Relaxed surfaces of Sc2SC2Be2 (P63/mmc)

Miller indices refer to the conventional cell with roughly a = 3.3 Å, c = 17.0 Å. A slab's termination, or an adsorbate's site, needn't be the most stable one. Unless it was free, the lattice is the bulk crystal's, which may come from another functional.

A (10-10) slab (16 Be, 16 C, 8 S and 16 Sc atoms), relaxed in r2SCAN:
56
Lattice="3.3155 0 0 0 16.9872 0 0 0 28.2994" pbc="T T F"
S 0 12.74 7.354
Sc 1.658 11.064 8.515
Sc 1.658 14.416 8.515
C 0 9.939 9.541
C 0 15.542 9.541
Be 0 0.306 9.721
Be 0 8.188 9.721
C 1.658 1.007 10.364
C 1.658 7.487 10.364
Be 1.658 9.306 10.442
S 1.658 12.74 10.424
Be 1.658 16.175 10.442
Sc 0 2.291 11.133
Sc 0 6.202 11.133
Sc 0 11.03 11.453
Sc 0 14.451 11.453
S 1.658 4.247 11.728
Be 1.658 0.522 12.23
Be 1.658 7.972 12.23
C 1.658 9.825 12.377
C 1.658 15.656 12.377
C 0 1.198 13.122
C 0 7.295 13.122
Be 0 9.146 13.261
Be 0 16.335 13.261
S 0 12.74 13.453
Sc 1.658 2.438 13.988
Sc 1.658 6.055 13.988
Sc 1.658 10.932 14.311
Sc 1.658 14.549 14.311
S 0 4.247 14.847
Be 0 0.653 15.038
Be 0 7.841 15.038
C 0 9.692 15.177
C 0 15.789 15.177
C 1.658 1.331 15.923
C 1.658 7.163 15.923
Be 1.658 9.016 16.07
Be 1.658 16.465 16.07
S 1.658 12.74 16.571
Sc 0 2.536 16.847
Sc 0 5.957 16.847
Sc 0 10.785 17.167
Sc 0 14.696 17.167
Be 1.658 0.812 17.858
S 1.658 4.247 17.876
Be 1.658 7.681 17.858
C 1.658 9.5 17.935
C 1.658 15.98 17.935
Be 0 8.799 18.579
Be 0 16.682 18.579
C 0 1.445 18.759
C 0 7.048 18.759
Sc 1.658 2.571 19.784
Sc 1.658 5.923 19.784
S 0 4.247 20.945

A (10-12) slab (16 Be, 16 C, 8 S and 16 Sc atoms), relaxed in r2SCAN:
56
Lattice="3.3155 0 0 0 17.9316 0 0 0 27.3478" pbc="T T F"
Sc 0 13.775 7.659
S 0 11.407 8.38
C 1.658 14.41 8.82
Sc 1.658 9.402 9.158
Be 0 6.341 9.405
Be 1.658 16.018 9.597
C 1.658 5.505 9.79
C 0 8.095 9.756
Be 0 14.712 10.025
Sc 0 3.975 10.107
S 1.658 2.025 10.227
Sc 1.658 12.675 10.243
C 0 16.443 10.41
Be 1.658 7.181 10.456
S 1.658 10.506 11.449
C 0 13.574 11.492
Sc 1.658 17.6 11.454
Be 1.658 5.371 11.71
Sc 0 8.545 11.949
Be 0 15.419 12.061
C 0 4.468 12.349
C 1.658 7.121 12.404
Be 1.658 13.942 12.592
Sc 1.658 2.985 12.712
S 0 0.939 13.044
Sc 0 11.898 13.026
Be 0 6.189 13.056
C 1.658 15.711 13.112
C 1.658 12.796 14.236
Be 0 4.386 14.292
S 0 9.637 14.304
Sc 0 16.609 14.321
Sc 1.658 7.591 14.636
Be 1.658 14.565 14.755
C 1.658 3.454 14.944
C 0 6.108 14.999
Be 0 13.087 15.286
Sc 0 2.03 15.399
Be 1.658 5.204 15.638
S 1.658 0.069 15.898
Sc 1.658 10.907 15.894
C 0 14.932 15.856
Be 1.658 3.395 16.892
C 0 12.064 16.938
S 1.658 8.55 17.121
Sc 1.658 15.832 17.105
Sc 0 6.6 17.241
Be 0 13.795 17.322
C 0 2.481 17.592
C 1.658 5.071 17.558
Be 1.658 12.489 17.75
Be 0 4.234 17.943
Sc 1.658 1.173 18.19
C 1.658 14.097 18.528
S 0 17.1 18.968
Sc 0 14.732 19.689

A (10-11) slab (16 Be, 16 C, 8 S and 16 Sc atoms), relaxed in r2SCAN with the first 25 atoms held:
56
Lattice="3.3155 0 0 1.6577 17.2281 0 0 0 28.284" pbc="T T F"
Sc 3.315 5.005 11.697
Be 3.315 16.708 11.734
S 1.658 11.765 11.869
S 1.658 3.071 12.341
Sc 3.315 9.831 12.512
Be 1.658 15.356 12.476
C 1.658 17.173 12.783
Be 1.658 6.662 12.947
Sc 3.315 13.379 13.112
C 1.658 8.479 13.255
C 3.315 5.878 13.786
Sc 1.658 0.977 13.928
Be 3.315 7.695 14.093
C 1.658 14.412 14.258
Sc 1.658 4.526 14.528
Be 1.658 16.23 14.565
S 3.315 11.286 14.7
S 3.315 2.592 15.172
Sc 1.658 9.352 15.344
Be 3.315 14.877 15.307
C 3.315 16.694 15.614
Be 3.315 6.183 15.779
Sc 1.658 12.901 15.943
C 3.315 8 16.086
C 1.658 5.399 16.617
Sc 3.315 14.485 7.605
S 3.315 12.22 8.7
C 1.658 15.313 8.68
Be 1.658 17.02 9.251
Sc 1.658 10.287 9.728
Be 3.315 15.752 9.797
C 1.658 0.321 10.024
Sc 1.658 13.754 10.31
Be 3.315 7.169 10.482
C 3.315 8.996 10.459
C 1.658 6.4 11.029
Sc 3.315 1.401 11.119
Be 1.658 8.209 11.331
C 3.315 14.847 11.411
Sc 3.315 0.527 16.74
Be 1.658 7.234 16.927
C 3.315 14.066 16.979
Sc 3.315 4.035 17.327
Be 3.315 15.845 17.358
S 1.658 10.736 17.631
Be 1.658 14.587 17.767
S 1.658 2.105 18.027
Sc 3.315 8.89 18.204
C 1.658 16.302 18.38
Be 1.658 5.628 18.55
C 1.658 7.425 18.82
C 3.315 4.844 19.37
Be 3.315 6.657 19.374
Sc 1.658 0.077 19.58
Sc 1.658 3.496 20.163
S 3.315 1.598 20.987

A (20-21) slab (32 Be, 32 C, 16 S and 32 Sc atoms), relaxed in r2SCAN with the first 59 atoms held:
112
Lattice="3.3155 0 0 1.6577 34.0955 0 0 0 29.2924" pbc="T T F"
Sc 1.658 31.173 11.742
Be 1.658 8.663 11.76
S 3.315 20.836 11.829
S 1.658 12.292 12.067
Be 3.315 24.465 12.135
Sc 3.315 1.955 12.154
C 3.315 26.302 12.29
Be 1.658 15.921 12.374
Sc 3.315 5.541 12.457
C 1.658 17.758 12.529
C 3.315 32.298 12.797
Sc 3.315 10.418 12.869
Be 1.658 0.039 12.952
C 1.658 23.754 13.036
Sc 3.315 14.005 13.172
Be 1.658 25.59 13.191
S 1.658 3.668 13.259
S 1.658 29.219 13.498
Be 1.658 7.296 13.566
Sc 3.315 18.882 13.584
C 1.658 9.133 13.721
Be 1.658 32.848 13.804
Sc 3.315 22.468 13.887
C 3.315 0.589 13.959
C 1.658 15.129 14.228
Sc 3.315 27.345 14.3
Be 1.658 16.965 14.383
C 3.315 6.585 14.466
Be 3.315 8.421 14.621
Sc 3.315 30.931 14.603
S 1.658 20.594 14.69
S 3.315 12.05 14.928
Sc 1.658 1.713 15.015
Be 1.658 24.223 14.996
Be 3.315 15.679 15.235
C 1.658 26.06 15.152
Sc 1.658 5.299 15.318
C 3.315 17.516 15.39
Sc 1.658 10.177 15.73
C 1.658 32.056 15.658
Be 1.658 33.892 15.814
C 3.315 23.512 15.897
Sc 1.658 13.763 16.033
S 3.315 3.426 16.12
Be 3.315 25.348 16.052
Be 3.315 7.055 16.427
Sc 1.658 18.64 16.446
S 3.315 28.977 16.359
C 3.315 8.891 16.582
Sc 1.658 22.226 16.749
Be 3.315 32.606 16.665
C 1.658 0.347 16.821
C 3.315 14.887 17.089
Be 3.315 16.724 17.244
Sc 1.658 27.103 17.161
C 1.658 6.343 17.327
Be 1.658 8.18 17.482
Sc 1.658 30.69 17.464
S 3.315 20.353 17.551
Sc 3.315 14.664 7.602
S 1.658 29.737 7.609
C 1.658 15.569 8.609
Sc 3.315 27.92 8.601
S 3.315 12.494 8.873
Sc 3.315 31.37 8.882
Be 1.658 17.316 9.038
C 1.658 26.633 9.503
Be 1.658 24.844 9.637
Be 3.315 16.103 9.693
C 3.315 17.906 9.767
Sc 1.658 10.638 10.048
C 1.658 32.49 9.985
Sc 1.658 14.144 10.35
C 3.315 24.092 10.255
Be 3.315 0.147 10.449
Be 3.315 25.941 10.378
S 3.315 29.478 10.602
Sc 1.658 19.079 10.753
C 3.315 9.401 10.869
Be 3.315 7.574 11.041
Sc 1.658 22.796 11.017
Be 3.315 33.022 10.965
C 1.658 0.769 11.176
C 3.315 15.326 11.368
Sc 1.658 27.613 11.48
Be 3.315 17.197 11.581
C 1.658 6.86 11.66
Be 1.658 15.509 17.795
Be 3.315 23.912 17.83
Sc 3.315 1.486 17.851
S 1.658 11.729 17.896
C 3.315 25.77 17.921
Sc 3.315 5.038 18.143
C 1.658 17.315 18.203
C 3.315 31.875 18.432
Be 1.658 25.029 18.535
Sc 3.315 9.94 18.617
Be 3.315 33.729 18.645
C 1.658 23.225 18.695
S 1.658 3.163 19.006
Be 1.658 6.722 19.24
Be 1.658 32.507 19.16
Sc 3.315 18.435 19.288
C 1.658 8.531 19.358
C 3.315 0.158 19.61
Sc 3.315 21.908 19.591
Be 3.315 7.816 19.972
C 3.315 6.004 20.119
S 1.658 20.101 20.551
Sc 1.658 1.283 20.725
Sc 1.658 4.732 21.015
S 3.315 2.894 21.998
